Relaxed structures: V7Ni

One point defect at a time was put into V7Ni: V vacancy (next to 2 Ni and 6 V); Ni vacancy. The perfect cell has 32 atoms. Its lattice was held, and the atoms relaxed.

A neutral V vacancy (next to 2 Ni and 6 V) in V7Ni (Im-3m), 32-atom cell, relaxed in r2SCAN:
{"group": "R-3m", "cell": {"a": 8.33, "c": 20.404}, "sites": [["Ni", "6c", 0, 0, 0.1242], ["Ni", "6c", 0, 0, 0.3736], ["V", "3b", 0, 0, 0.5], ["V", "6c", 0, 0, 0.2472], ["V", "9d", 0, 0.5, 0.5], ["V", "9e", 0, 0.5, 0], ["V", "18h", 0.0009, 0.5004, 0.8765], ["V", "18h", 0.0014, 0.5007, 0.7514], ["V", "18h", 0.0109, 0.5054, 0.6248]]}

A neutral V vacancy (next to 2 Ni and 6 V) in V7Ni (Im-3m), 32-atom cell, relaxed in PBEsol:
{"group": "R-3m", "cell": {"a": 8.272, "c": 20.262}, "sites": [["Ni", "6c", 0, 0, 0.1261], ["Ni", "6c", 0, 0, 0.3764], ["V", "3a", 0, 0, 0], ["V", "6c", 0, 0, 0.2526], ["V", "9d", 0, 0.5, 0.5], ["V", "9e", 0, 0.5, 0], ["V", "18h", 0.0006, 0.5003, 0.2511], ["V", "18h", 0.0013, 0.5007, 0.376], ["V", "18h", 0.0092, 0.5046, 0.1249]]}

A neutral Ni vacancy in V7Ni (Im-3m), 32-atom cell, relaxed in r2SCAN:
{"group": "Fm-3m", "cell": {"a": 11.78}, "sites": [["Ni", "4b", 0, 0, 0.5], ["Ni", "8c", 0.25, 0.25, 0.25], ["V", "24d", 0, 0.25, 0.25], ["V", "24e", 0, 0, 0.2563], ["V", "32f", 0.1164, 0.1164, 0.1164], ["V", "32f", 0.1277, 0.1277, 0.3723]]}

A neutral Ni vacancy in V7Ni (Im-3m), 32-atom cell, relaxed in PBEsol:
{"group": "Fm-3m", "cell": {"a": 11.698}, "sites": [["Ni", "4b", 0, 0, 0.5], ["Ni", "8c", 0.25, 0.25, 0.25], ["V", "24d", 0, 0.25, 0.25], ["V", "24e", 0, 0, 0.2553], ["V", "32f", 0.1179, 0.1179, 0.1179], ["V", "32f", 0.1271, 0.1271, 0.3729]]}
